Relaxed structures from a DFT study of one Ta atom on free-standing monolayer 1H-WS2 with O in place of one S of the upper face

They can include metastable forms and reference structures, such as a clean host or a free molecule. Learned potentials proposed many of the starting structures, and made any amorphous part.

A slab (OS53TaW27, net moment 3 μB), relaxed in r2SCAN+rVV10:
82
Lattice="14.2655 8.2362 0 -14.2655 8.2362 0 0 0 17" pbc="T T F"
S -4.796 2.768 6.547
S -1.573 2.835 6.553
S -9.526 5.499 6.613
S -6.355 5.513 6.593
S -3.18 5.52 6.598
S 0.006 5.496 6.639
S 6.329 5.486 6.635
S -1.587 8.247 6.635
S 1.569 8.233 6.639
S 4.729 8.22 6.617
S 7.894 8.229 6.598
S 11.024 8.18 6.554
S -7.933 8.254 6.622
S -4.755 8.266 6.617
S -6.346 10.996 6.638
S 3.15 10.978 6.622
S 6.313 10.982 6.593
S -4.758 13.718 6.638
S -0.033 0.019 6.744
S 1.582 2.698 6.693
S 4.736 2.756 6.654
S 3.155 5.467 6.654
S -11.121 8.257 6.668
S -3.157 11.005 6.654
S -0.019 10.991 6.655
S 1.553 13.738 6.669
S -1.546 13.752 6.693
W -1.75 1.01 8.075
W -3.227 3.65 8.112
W -6.357 3.67 8.146
W 9.489 9.205 8.112
W 3.155 3.647 8.235
W 0 3.673 8.215
W 6.334 3.666 8.208
W -11.085 6.399 8.208
W -7.93 6.411 8.171
W -4.769 6.424 8.162
W -1.591 6.408 8.187
W 1.58 6.407 8.21
W 4.745 6.403 8.199
W 7.919 6.409 8.186
W 11.084 6.398 8.215
W 3.162 9.148 8.189
W -9.5 9.156 8.207
W -6.341 9.159 8.189
W -3.173 9.16 8.199
W -0.009 9.153 8.208
W 6.317 9.153 8.162
W -4.76 11.9 8.209
W -1.582 11.915 8.236
W 1.585 11.885 8.207
W 4.747 11.898 8.171
W -12.67 9.116 8.281
W 0.034 14.65 8.281
S -4.781 2.76 9.719
S -9.491 5.479 9.749
S -6.344 5.491 9.721
S -3.199 5.467 9.708
S -4.761 8.233 9.749
S 4.754 8.241 9.749
S 7.931 8.271 9.708
S 6.337 10.984 9.721
S 1.547 2.711 9.818
S -1.577 2.78 9.797
S -0.012 5.511 9.767
S 3.165 5.495 9.779
S 6.339 5.505 9.761
S 9.486 5.49 9.767
O -13.703 7.913 9.77
S -11.029 8.219 9.786
S -7.91 8.228 9.752
S -1.599 8.229 9.762
S 1.584 8.242 9.766
S 11.069 8.211 9.796
S -9.506 10.981 9.782
S -6.346 10.979 9.766
S -3.177 10.983 9.779
S 0.002 10.977 9.783
S 3.184 10.972 9.752
S 1.632 13.678 9.786
S -1.576 13.776 9.819
Ta -0.932 0.537 10.453

A slab (OS53TaW27, net moment 3 μB), relaxed in r2SCAN+rVV10:
82
Lattice="14.2655 8.2362 0 -14.2655 8.2362 0 0 0 17" pbc="T T F"
Ta -1.643 0.95 6.112
S -14.204 8.2 7.464
S -1.598 2.807 7.628
S 11.037 8.216 7.63
S 1.61 2.745 7.695
S 4.765 2.75 7.747
S -4.776 2.756 7.731
S -9.509 5.489 7.741
S -3.181 5.502 7.745
S 0.006 5.508 7.731
S -11.083 8.249 7.706
S 7.91 8.238 7.745
S 0 10.97 7.747
S -4.768 13.712 7.731
S -1.573 13.705 7.695
S 1.579 13.709 7.706
S -6.347 5.497 7.757
S 3.175 5.492 7.752
S 6.338 5.492 7.759
S -7.926 8.239 7.755
S -4.759 8.239 7.765
S -1.588 8.237 7.759
S 1.587 8.239 7.76
S 4.75 8.237 7.764
S -6.342 10.977 7.759
S -3.169 10.975 7.753
S 3.166 10.98 7.755
S 6.331 10.983 7.757
W -1.525 0.879 9.17
W 1.531 0.886 9.212
W -0.002 14.703 9.212
W -3.177 3.65 9.29
W 0.014 3.646 9.263
W 3.166 3.647 9.3
W -6.347 3.663 9.315
W 6.34 3.661 9.321
W -11.116 6.417 9.275
W -7.937 6.41 9.317
W -4.758 6.405 9.322
W -1.585 6.396 9.309
W 1.585 6.401 9.314
W 4.753 6.404 9.324
W 7.934 6.41 9.309
W -9.526 9.154 9.305
W -6.346 9.152 9.326
W -3.17 9.153 9.325
W -0.001 9.15 9.321
W 3.166 9.156 9.326
W 6.339 9.153 9.322
W 9.516 9.161 9.29
W -4.752 11.898 9.314
W -1.576 11.906 9.3
W 1.574 11.908 9.305
W 4.745 11.903 9.317
W -3.151 14.636 9.264
O -0.007 0.003 10.26
S -1.553 2.665 10.788
S 1.55 2.678 10.826
S -11.175 8.245 10.832
S 11.181 8.247 10.788
S -1.545 13.79 10.826
S 1.537 13.791 10.832
S -4.743 2.737 10.864
S 4.74 2.74 10.874
S -9.544 5.51 10.865
S -6.349 5.491 10.882
S -3.164 5.466 10.872
S 0 5.455 10.858
S 3.161 5.47 10.877
S 6.35 5.495 10.881
S 9.541 5.508 10.859
S -7.949 8.239 10.881
S -4.756 8.235 10.888
S -1.584 8.224 10.881
S 1.581 8.23 10.885
S 4.754 8.237 10.888
S 7.949 8.242 10.872
S -6.337 10.987 10.885
S -3.157 10.999 10.878
S -0.003 10.996 10.874
S 3.155 11 10.881
S 6.335 10.988 10.882

A slab (OS53TaW27, net moment 3 μB), relaxed in r2SCAN+rVV10:
82
Lattice="14.2655 8.2362 0 -14.2655 8.2362 0 0 0 17" pbc="T T F"
S 2.07 2.992 5.781
Ta 0.916 2.384 7.528
S 0.007 0.05 7.797
S -1.56 2.736 7.97
S 4.675 2.727 8.026
S -4.765 2.754 8.015
S 3.106 5.429 8.035
S -6.355 5.49 8.03
S -3.177 5.496 8.038
S 6.302 5.474 8.013
S 9.489 5.481 7.991
S -7.948 8.232 8.033
S -4.77 8.228 8.034
S -1.596 8.219 8.041
S 1.568 8.217 8.043
S 4.723 8.212 8.025
S 7.908 8.232 8.007
S 11.087 8.25 7.972
S -11.109 8.254 8.034
S -6.376 10.969 8.017
S -3.184 10.972 8.013
S -0.01 10.965 8.018
S 3.15 10.973 8.026
S 6.32 10.971 8.021
S -1.573 13.72 7.974
S 1.578 13.717 7.995
S 4.741 13.724 8.022
S 0.001 5.464 8.066
W 11.1 6.411 9.528
W 12.721 9.109 9.51
W -0.001 14.713 9.499
W 3.052 3.583 9.57
W 6.298 3.648 9.579
W -3.169 3.653 9.584
W -7.944 6.4 9.594
W -4.768 6.397 9.598
W -1.599 6.397 9.619
W 1.565 6.387 9.615
W 4.72 6.374 9.585
W 7.909 6.397 9.563
W -12.72 9.067 9.616
W -9.541 9.144 9.596
W -6.361 9.146 9.59
W -0.015 9.148 9.599
W 3.151 9.145 9.594
W 6.323 9.136 9.579
W 9.514 9.148 9.559
W -3.184 9.152 9.591
W -4.774 11.895 9.566
W -1.591 11.906 9.563
W 1.56 11.905 9.579
W 4.736 11.891 9.585
W 7.91 11.888 9.582
W 3.147 14.639 9.581
W -0.035 3.676 9.695
O 14.207 8.217 10.6
S 4.69 2.747 11.139
S 3.143 5.42 11.147
S 6.323 5.479 11.134
S 9.517 5.5 11.111
S 4.738 8.213 11.146
S 7.929 8.225 11.127
S 11.142 8.226 11.096
S -6.365 10.987 11.139
S -3.182 11.003 11.135
S -0.022 10.998 11.145
S 3.144 10.989 11.149
S 6.324 10.966 11.144
S 9.507 10.969 11.135
S 4.729 13.718 11.149
S -1.555 13.784 11.092
S 1.516 13.781 11.118
S -1.611 2.646 11.153
S 1.526 2.651 11.192
S -6.359 5.477 11.155
S -3.188 5.462 11.165
S -0.008 5.528 11.219
S -11.11 8.209 11.179
S -7.945 8.233 11.157
S -4.771 8.236 11.155
S -1.606 8.245 11.165
S 1.574 8.237 11.165

A slab (OS53TaW27, net moment 3 μB), relaxed in r2SCAN+rVV10:
82
Lattice="14.2655 8.2362 0 -14.2655 8.2362 0 0 0 17" pbc="T T F"
Ta -0.001 3.644 6.147
S -0.001 16.431 7.52
S -1.655 2.686 7.591
S 1.653 2.685 7.591
S -0.001 5.53 7.629
S -6.348 5.472 7.724
S -3.186 5.475 7.703
S 3.184 5.475 7.703
S 6.345 5.472 7.724
S -11.087 8.213 7.67
S -7.928 8.216 7.721
S -4.761 8.218 7.729
S -1.594 8.226 7.718
S 1.592 8.226 7.718
S 4.759 8.218 7.729
S 7.925 8.216 7.721
S 11.084 8.213 7.67
S -9.491 10.962 7.706
S -6.337 10.958 7.726
S -3.169 10.961 7.722
S -0.001 10.953 7.717
S 3.167 10.961 7.722
S 6.335 10.958 7.726
S 9.489 10.962 7.706
S -4.761 13.699 7.708
S -1.577 13.69 7.679
S 1.574 13.69 7.679
S 4.759 13.699 7.708
W -0.001 3.617 9.205
W -12.742 9.078 9.176
W 12.74 9.078 9.176
W -3.155 14.625 9.244
W 3.153 14.625 9.244
W -0.001 14.684 9.189
W -3.175 3.631 9.256
W 3.173 3.632 9.256
W -7.937 6.387 9.283
W -4.76 6.383 9.285
W -1.598 6.38 9.269
W 1.596 6.38 9.269
W 4.758 6.383 9.285
W 7.934 6.387 9.283
W -9.531 9.132 9.266
W -6.348 9.13 9.291
W -3.172 9.135 9.29
W -0.001 9.126 9.283
W 3.17 9.135 9.29
W 6.345 9.13 9.291
W 9.529 9.132 9.266
W -7.923 11.875 9.286
W -4.75 11.879 9.285
W -1.577 11.886 9.274
W 1.574 11.886 9.274
W 4.748 11.879 9.285
W 7.921 11.875 9.286
O -0.001 16.448 10.264
S -1.547 2.661 10.76
S 1.545 2.661 10.76
S -3.164 5.448 10.835
S -0.001 5.425 10.791
S 3.161 5.448 10.835
S -6.348 5.471 10.849
S 6.345 5.471 10.849
S -11.176 8.22 10.796
S -7.954 8.219 10.844
S -1.585 8.203 10.845
S 1.583 8.203 10.845
S 7.951 8.219 10.844
S 11.174 8.22 10.796
S -9.528 10.955 10.835
S -3.159 10.975 10.848
S -0.001 10.968 10.842
S 3.157 10.975 10.848
S 9.526 10.955 10.835
S -4.728 13.721 10.834
S 4.726 13.721 10.834
S -1.543 13.765 10.803
S 1.541 13.765 10.803
S -4.758 8.212 10.853
S 4.756 8.212 10.853
S -6.339 10.964 10.852
S 6.336 10.964 10.852

A slab (OS53TaW27, net moment 3 μB), relaxed in r2SCAN+rVV10:
82
Lattice="14.2655 8.2362 0 -14.2655 8.2362 0 0 0 17" pbc="T T F"
S 10.765 8.063 6.814
S 13.98 8.116 6.752
S 0.004 5.692 6.946
S -7.67 8.066 6.924
S -1.509 2.648 7.022
S 1.604 2.976 6.977
S -6.239 5.394 7.009
S -3.112 5.436 7.017
S 6.249 5.442 7.024
S -9.443 5.456 7.016
S 3.147 5.726 6.951
S -10.864 8.148 6.968
S -4.667 8.174 7.019
S 7.79 8.183 6.994
S -1.578 8.289 7.02
S 4.715 8.308 7.027
S 1.568 8.371 7.023
S -6.396 10.909 7.02
S 9.527 10.924 6.992
S -3.215 10.954 7.001
S -0.022 11.034 7.013
S 3.155 11.049 7.027
S 6.347 10.973 7.012
S -4.907 13.614 6.972
S -1.685 13.658 6.954
S 1.553 13.777 6.987
S -9.611 10.899 7.092
W 12.256 8.823 8.416
Ta 0.315 1.417 8.485
W 10.928 6.317 8.503
W 9.399 9.059 8.537
W -0.124 14.65 8.474
W -3.129 3.573 8.552
W 0.007 3.999 8.567
W 3.13 4.072 8.594
W -7.786 6.313 8.583
W -4.68 6.336 8.585
W 7.83 6.351 8.566
W -1.568 6.463 8.587
W 4.72 6.487 8.598
W 1.566 6.567 8.598
W -9.107 8.84 8.581
W -6.247 9.064 8.588
W -3.152 9.154 8.588
W -0.018 9.232 8.593
W 3.147 9.241 8.6
W 6.299 9.165 8.587
W -11.364 9.813 8.572
W -7.97 11.843 8.588
W -4.82 11.829 8.569
W 7.968 11.825 8.575
W -1.648 11.898 8.56
W 4.781 11.9 8.585
W 1.551 11.977 8.574
W 3.203 14.598 8.559
O 13.884 8.103 9.572
S -1.484 2.549 10.005
S -3.109 5.403 10.133
S 6.277 5.447 10.146
S -9.462 5.468 10.135
S 7.842 8.185 10.138
S -9.612 10.893 10.081
S -6.38 10.922 10.146
S 9.554 10.894 10.117
S -3.206 10.984 10.147
S -0.035 11.067 10.142
S -4.854 13.65 10.12
S -1.668 13.747 10.078
S 1.497 13.858 10.089
S 1.571 2.92 10.156
S -6.238 5.384 10.155
S -0.006 5.663 10.227
S 3.145 5.718 10.248
S -10.888 8.142 10.165
S -7.678 8.065 10.248
S 10.896 8.076 10.155
S -4.666 8.172 10.158
S -1.582 8.287 10.162
S 4.728 8.312 10.168
S 1.561 8.374 10.175
S 6.358 10.977 10.155
S 3.145 11.073 10.151

A slab (OS53TaW27, net moment 3 μB), relaxed in r2SCAN+rVV10:
82
Lattice="14.2655 8.2362 0 -14.2655 8.2362 0 0 0 17" pbc="T T F"
S -0.004 15.893 5.766
Ta 0 0.768 7.48
S -1.557 2.695 8.016
S 1.556 2.695 8.018
S -1.554 13.793 8.046
S 1.553 13.794 8.046
S -9.517 5.502 8.069
S -6.345 5.496 8.072
S -3.173 5.477 8.067
S -0.001 5.483 8.06
S 3.171 5.477 8.067
S 6.343 5.495 8.072
S 9.515 5.502 8.069
S -11.13 8.246 8.083
S -7.94 8.244 8.079
S -4.755 8.245 8.07
S -1.586 8.243 8.062
S 1.584 8.244 8.062
S 4.753 8.245 8.07
S 7.938 8.244 8.079
S 11.127 8.247 8.082
S -9.504 10.974 8.073
S -6.34 10.987 8.074
S -3.159 11.008 8.064
S -0.001 11.007 8.057
S 3.157 11.008 8.064
S 6.338 10.987 8.074
S 9.501 10.974 8.073
W -0.001 14.827 9.548
W -3.165 3.632 9.626
W -0.001 3.643 9.628
W 3.164 3.632 9.627
W -6.34 3.664 9.636
W 6.338 3.664 9.636
W -11.114 6.424 9.627
W -7.931 6.411 9.637
W -4.753 6.407 9.629
W -1.584 6.4 9.619
W 1.582 6.4 9.619
W 4.751 6.407 9.629
W 7.929 6.411 9.637
W 11.112 6.424 9.627
W -9.528 9.156 9.648
W -6.343 9.156 9.635
W -3.165 9.169 9.626
W -0.001 9.167 9.621
W 3.163 9.169 9.626
W 6.341 9.156 9.635
W 9.526 9.156 9.648
W -4.749 11.908 9.63
W -1.568 11.942 9.619
W 1.566 11.942 9.619
W 4.747 11.908 9.63
W -12.719 9.107 9.677
W 12.717 9.107 9.676
O -0.001 0.029 10.744
S -1.555 2.729 11.21
S 1.553 2.73 11.21
S -4.743 2.753 11.201
S 4.742 2.753 11.201
S -6.338 5.497 11.197
S -3.166 5.472 11.183
S -0.001 5.481 11.181
S 3.163 5.472 11.183
S 6.336 5.497 11.197
S 9.525 5.497 11.192
S -11.108 8.205 11.234
S -7.929 8.241 11.202
S -4.746 8.243 11.191
S -1.582 8.241 11.182
S 1.58 8.241 11.182
S 4.744 8.243 11.191
S 7.927 8.241 11.202
S 11.106 8.205 11.234
S -6.335 10.989 11.196
S -3.149 11.011 11.186
S -0.001 11.011 11.18
S 3.147 11.011 11.186
S 6.333 10.989 11.196
S 4.739 13.734 11.192
S -1.519 13.816 11.16
S 1.517 13.816 11.16

A slab (OS53TaW27, net moment 1 μB), relaxed in r2SCAN+rVV10:
82
Lattice="14.2655 8.2362 0 -14.2655 8.2362 0 0 0 17" pbc="T T F"
Ta -12.956 8.962 6.358
S 13.62 7.913 6.641
S -1.617 2.775 7.304
S 1.62 2.847 7.309
S -10.963 8.206 7.327
S 10.954 8.249 7.349
S -1.639 13.618 7.342
S 1.605 13.698 7.299
S -9.454 5.468 7.41
S -3.182 5.513 7.428
S 0.006 5.544 7.401
S 9.467 5.468 7.429
S -1.591 8.247 7.45
S -0.002 10.951 7.411
S 3.186 10.964 7.427
S 9.477 10.997 7.421
S -6.335 5.507 7.461
S 3.206 5.481 7.492
S 6.339 5.494 7.495
S -4.756 8.243 7.48
S 1.602 8.233 7.452
S 4.761 8.232 7.479
S 7.892 8.233 7.46
S -7.909 8.269 7.498
S -9.469 11.001 7.472
S -6.338 10.979 7.495
S -3.189 10.96 7.454
S 6.347 10.972 7.457
W 12.702 9.119 8.744
W -0.006 14.696 8.733
W -3.163 3.647 8.947
W -0.013 3.667 8.898
W 11.095 6.41 8.914
W -12.593 9.193 8.892
W 1.578 11.915 8.941
W 3.181 14.627 8.908
W -6.339 3.67 9.015
W -7.924 6.411 9.021
W -4.746 6.405 9.027
W -1.581 6.404 8.991
W 1.588 6.401 9.01
W 7.935 6.413 9.034
W -3.162 9.152 9.033
W 0.008 9.15 9.004
W 3.171 9.16 9.023
W 6.34 9.158 9.038
W 9.496 9.168 8.987
W -4.743 11.904 9.031
W -1.575 11.886 8.976
W 4.756 11.902 8.997
W 3.219 3.638 9.061
W 6.355 3.669 9.063
W 4.764 6.419 9.059
W -9.495 9.203 9.068
W -6.321 9.154 9.062
O 0.03 0.02 9.677
S -1.535 2.627 10.418
S 11.213 8.262 10.436
S -1.495 13.825 10.425
S 1.506 13.834 10.413
S 1.523 2.724 10.524
S -0.006 5.445 10.531
S -11.139 8.196 10.533
S 0.022 11.011 10.54
S 4.717 13.741 10.543
S -4.722 2.753 10.551
S 4.768 2.757 10.642
S -3.143 5.449 10.554
S -6.34 5.491 10.587
S 3.159 5.49 10.602
S 6.361 5.51 10.619
S 9.571 5.525 10.562
S -7.924 8.229 10.611
S -4.73 8.225 10.61
S -1.566 8.224 10.575
S 1.581 8.234 10.578
S 4.749 8.261 10.609
S 7.954 8.252 10.591
S -6.311 10.993 10.62
S -3.135 11.005 10.584
S 3.14 11.026 10.551
S 6.335 11.003 10.583

A slab (OS53TaW27, net moment 3 μB), relaxed in r2SCAN+rVV10:
82
Lattice="14.2655 8.2362 0 -14.2655 8.2362 0 0 0 17" pbc="T T F"
S -0.001 0 6.096
S -9.51 5.489 6.248
S 9.507 5.489 6.248
S -11.103 8.252 6.231
S 11.1 8.251 6.231
S -1.574 13.719 6.224
S 1.572 13.719 6.224
S -1.586 2.746 6.271
S 1.583 2.746 6.272
S -4.759 2.752 6.264
S 4.756 2.752 6.264
S -6.341 5.495 6.269
S -3.173 5.49 6.275
S -0.001 5.48 6.299
S 3.17 5.49 6.275
S 6.339 5.495 6.269
S -7.934 8.243 6.265
S -4.757 8.236 6.274
S -1.588 8.229 6.277
S 1.585 8.229 6.277
S 4.755 8.236 6.274
S 7.931 8.243 6.265
S -6.34 10.981 6.266
S -3.167 10.98 6.263
S -0.001 10.969 6.261
S 3.164 10.98 6.263
S 6.338 10.982 6.266
W -0.001 14.705 7.744
W -0.002 3.642 7.84
W -6.346 3.662 7.831
W -3.178 3.656 7.829
W 3.176 3.657 7.829
W 6.343 3.662 7.83
W -7.937 6.41 7.824
W -4.76 6.406 7.839
W -1.598 6.403 7.843
W 1.596 6.402 7.843
W 4.758 6.406 7.839
W 7.934 6.41 7.823
W -12.746 9.1 7.755
W -0.001 9.149 7.838
W 12.744 9.1 7.755
W -9.53 9.155 7.821
W -6.347 9.154 7.832
W -3.172 9.157 7.835
W 3.169 9.157 7.835
W 6.345 9.154 7.832
W 9.528 9.155 7.821
W -4.75 11.902 7.822
W -1.577 11.909 7.815
W 1.574 11.909 7.816
W 4.747 11.902 7.822
W -3.156 14.647 7.791
W 3.153 14.647 7.791
O -0.002 16.454 8.839
S -1.547 13.781 9.35
S 1.544 13.781 9.35
S -1.611 2.645 9.432
S 1.611 2.644 9.434
S -6.355 5.494 9.394
S -3.179 5.479 9.408
S 3.177 5.48 9.408
S 6.352 5.494 9.394
S 9.534 5.503 9.375
S -11.159 8.227 9.358
S -7.947 8.239 9.388
S -4.762 8.241 9.398
S -1.592 8.244 9.404
S 1.589 8.244 9.404
S 4.76 8.241 9.398
S 7.945 8.239 9.388
S 11.157 8.227 9.357
S -9.508 10.975 9.393
S -6.334 10.987 9.391
S -3.16 11.001 9.388
S -0.001 10.996 9.386
S 3.158 11.001 9.388
S 6.332 10.987 9.392
S 9.506 10.975 9.393
S 4.729 13.74 9.375
S -0.001 5.531 9.48
Ta 0.001 3.611 10.904

A slab (OS53TaW27, net moment 3 μB), relaxed in r2SCAN+rVV10:
82
Lattice="14.2655 8.2362 0 -14.2655 8.2362 0 0 0 17" pbc="T T F"
S -0.032 0.027 5.835
S 1.648 2.702 5.903
S -1.601 2.757 5.897
S -0.002 5.549 5.948
S 9.445 10.947 5.937
S -9.513 5.495 6.008
S -6.343 5.509 6.013
S -3.178 5.54 5.967
S 3.171 5.502 6.003
S 6.34 5.496 6.023
S 9.515 5.503 6.011
S -11.091 8.242 5.971
S -7.923 8.247 6.021
S -4.763 8.24 6.037
S 1.588 8.24 6.027
S 4.746 8.244 6.024
S 7.918 8.233 6.007
S -1.591 8.258 6.021
S 11.124 8.278 5.974
S -9.492 10.987 6.005
S -6.333 10.989 6.033
S -3.168 10.994 6.033
S -0.005 10.988 6.026
S 3.155 10.992 6.026
S 6.319 10.985 6.013
S -1.574 13.738 5.99
S 1.56 13.737 5.989
W -3.205 3.654 7.439
W 0.033 3.652 7.409
W 1.517 0.892 7.466
W -1.523 0.974 7.498
W 3.159 3.647 7.541
W -11.116 6.423 7.547
W -1.587 6.404 7.547
W 11.118 6.445 7.546
W 9.528 9.162 7.541
W -0.012 14.745 7.5
W -6.344 3.664 7.556
W 6.338 3.666 7.586
W -7.935 6.415 7.579
W -4.758 6.394 7.583
W 1.585 6.389 7.568
W 4.75 6.408 7.582
W 7.932 6.416 7.578
W -9.528 9.158 7.565
W -6.346 9.159 7.597
W -3.171 9.159 7.596
W -0.002 9.155 7.591
W 3.165 9.162 7.592
W 6.339 9.156 7.578
W -4.748 11.917 7.591
W -1.577 11.926 7.583
W 1.569 11.924 7.58
W 4.744 11.908 7.581
O -0.012 0.056 8.56
S -4.712 2.74 9.088
S 1.508 2.682 9.052
S 4.726 2.745 9.13
S -0.034 5.433 9.142
S -9.539 5.513 9.132
S -6.352 5.482 9.137
S 3.163 5.463 9.129
S 6.343 5.5 9.145
S 9.541 5.533 9.134
S -7.953 8.244 9.145
S -1.585 8.223 9.141
S 1.583 8.223 9.144
S 4.757 8.241 9.148
S -11.18 8.257 9.091
S 7.952 8.252 9.128
S 11.186 8.307 9.085
S -0.003 11.003 9.149
S 3.155 11.007 9.148
S 6.345 10.991 9.136
S -1.549 13.816 9.111
S 1.536 13.808 9.108
S -3.124 5.433 9.158
S -4.758 8.229 9.153
S -6.339 10.998 9.154
S -3.16 11.007 9.153
Ta -1.545 3.448 9.551
S -1.43 1.985 11.165

A slab (OS53TaW27, net moment 3 μB), relaxed in r2SCAN+rVV10:
82
Lattice="14.2655 8.2362 0 -14.2655 8.2362 0 0 0 17" pbc="T T F"
S -14.185 8.196 5.77
S -1.572 2.779 5.864
S 10.983 8.191 5.867
S 1.627 2.742 5.974
S -4.733 2.765 6.019
S -9.492 5.482 6.048
S -3.165 5.461 6.045
S -0.004 5.539 5.989
S -11.064 8.24 5.999
S 7.902 8.229 6.041
S -4.771 13.702 6.036
S -1.567 13.705 5.987
S 1.584 13.708 6.007
S 4.752 2.758 6.077
S -6.329 5.489 6.065
S 3.182 5.471 6.064
S 6.335 5.479 6.075
S -7.917 8.238 6.073
S -4.75 8.227 6.078
S -1.589 8.242 6.057
S 1.592 8.242 6.059
S 4.753 8.227 6.075
S -6.343 10.972 6.083
S -3.17 10.976 6.063
S 0.005 10.975 6.05
S 3.177 10.978 6.064
S 6.351 10.977 6.062
W 12.691 9.085 7.233
W 1.53 0.889 7.467
W -0.001 3.639 7.494
W 11.122 6.424 7.534
W 9.539 9.158 7.548
W -0.006 14.715 7.495
W -3.075 3.587 7.567
W 3.135 3.644 7.623
W -6.312 3.653 7.613
W -7.922 6.401 7.626
W -4.735 6.381 7.625
W -1.579 6.386 7.596
W 1.583 6.392 7.6
W 4.754 6.395 7.64
W 7.936 6.406 7.615
W -9.528 9.15 7.618
W -6.336 9.143 7.645
W -3.163 9.15 7.632
W 6.348 9.149 7.625
W 0.001 9.151 7.62
W 3.169 9.151 7.632
W -7.926 11.893 7.647
W -4.746 11.9 7.628
W -1.573 11.914 7.602
W 1.58 11.91 7.609
W 4.762 11.897 7.623
W 3.156 14.647 7.574
O -0.088 0.109 8.568
S 11.253 8.334 9.036
S -4.666 2.723 9.139
S -0.013 5.423 9.121
S -11.191 8.242 9.114
S -1.546 13.81 9.109
S 1.531 13.802 9.122
S 1.456 2.621 9.191
S 4.726 2.734 9.191
S -3.119 5.403 9.152
S -9.534 5.503 9.17
S -6.324 5.473 9.186
S 3.146 5.475 9.187
S 6.356 5.497 9.199
S 9.563 5.53 9.154
S -7.945 8.23 9.193
S -4.737 8.213 9.197
S -1.577 8.213 9.179
S 1.577 8.218 9.181
S 4.76 8.236 9.195
S 7.978 8.252 9.156
S -6.328 10.982 9.203
S -3.148 11 9.184
S 0 10.998 9.175
S 3.163 10.998 9.185
S 6.364 10.983 9.184
Ta -0.948 2.003 9.494
S -1.915 2.896 11.23

A slab (OS53TaW27, net moment 3 μB), relaxed in r2SCAN+rVV10:
82
Lattice="14.2655 8.2362 0 -14.2655 8.2362 0 0 0 17" pbc="T T F"
S -9.21 10.771 6.716
S 14.199 8.213 6.806
S -1.851 2.591 6.859
S -7.829 8.11 6.917
S -11.116 8.197 6.912
S 1.556 8.507 6.928
S -1.642 13.727 6.929
S 1.536 13.734 6.92
S 4.759 13.712 6.942
S 1.536 2.709 6.996
S -6.319 5.424 6.981
S -3.175 5.444 7.029
S 6.273 5.479 7.012
S 9.442 5.451 6.967
S -4.718 8.183 6.988
S -1.592 8.225 7.03
S 7.853 8.197 7.006
S 10.989 8.176 6.953
S 4.698 8.254 7.044
S -6.262 10.926 6.958
S 9.408 10.926 6.994
S -3.168 10.963 6.975
S 6.294 10.958 6.991
S -0.052 11.059 6.974
S 3.152 11.064 6.981
S 0.043 5.531 7.117
S 3.143 5.53 7.069
W 3.602 3.169 8.371
W -0.052 14.699 8.443
W -7.904 6.346 8.522
W 11.03 6.368 8.515
W -12.785 9.043 8.455
W -9.41 9.005 8.462
W 12.626 9.017 8.482
W -6.313 9.087 8.524
W -7.875 11.807 8.495
W -4.742 11.867 8.538
W -1.622 11.948 8.536
W 4.735 11.933 8.545
W 1.541 11.969 8.534
W 3.145 14.632 8.48
Ta -0.459 3.371 8.582
W -3.297 3.58 8.579
W -4.761 6.357 8.565
W -1.637 6.403 8.614
W 4.731 6.433 8.621
W 7.873 6.355 8.559
W 9.444 9.1 8.557
W -3.173 9.151 8.563
W 6.293 9.153 8.577
W -0.045 9.285 8.579
W 3.132 9.296 8.589
W 7.868 11.853 8.564
W 1.671 4.547 8.687
W 1.563 6.963 8.654
O -0.04 16.419 9.543
S -11.138 8.203 10.02
S 1.568 2.605 10.103
S -6.357 5.447 10.122
S -3.214 5.439 10.147
S 6.295 5.416 10.116
S -9.54 5.522 10.085
S -7.884 8.144 10.087
S 11.057 8.15 10.09
S -4.755 8.205 10.115
S 7.874 8.187 10.128
S -1.616 8.265 10.145
S -9.342 10.788 10.131
S -6.305 10.927 10.086
S 9.403 10.912 10.144
S -3.172 10.993 10.119
S 6.282 10.985 10.134
S -0.055 11.116 10.125
S 3.143 11.122 10.132
S -4.789 13.688 10.108
S -1.595 13.802 10.073
S 1.516 13.826 10.057
S -0.018 5.535 10.186
S 3.04 5.77 10.248
S 4.72 8.293 10.152
S -1.821 2.502 10.258
S 1.523 8.589 10.284
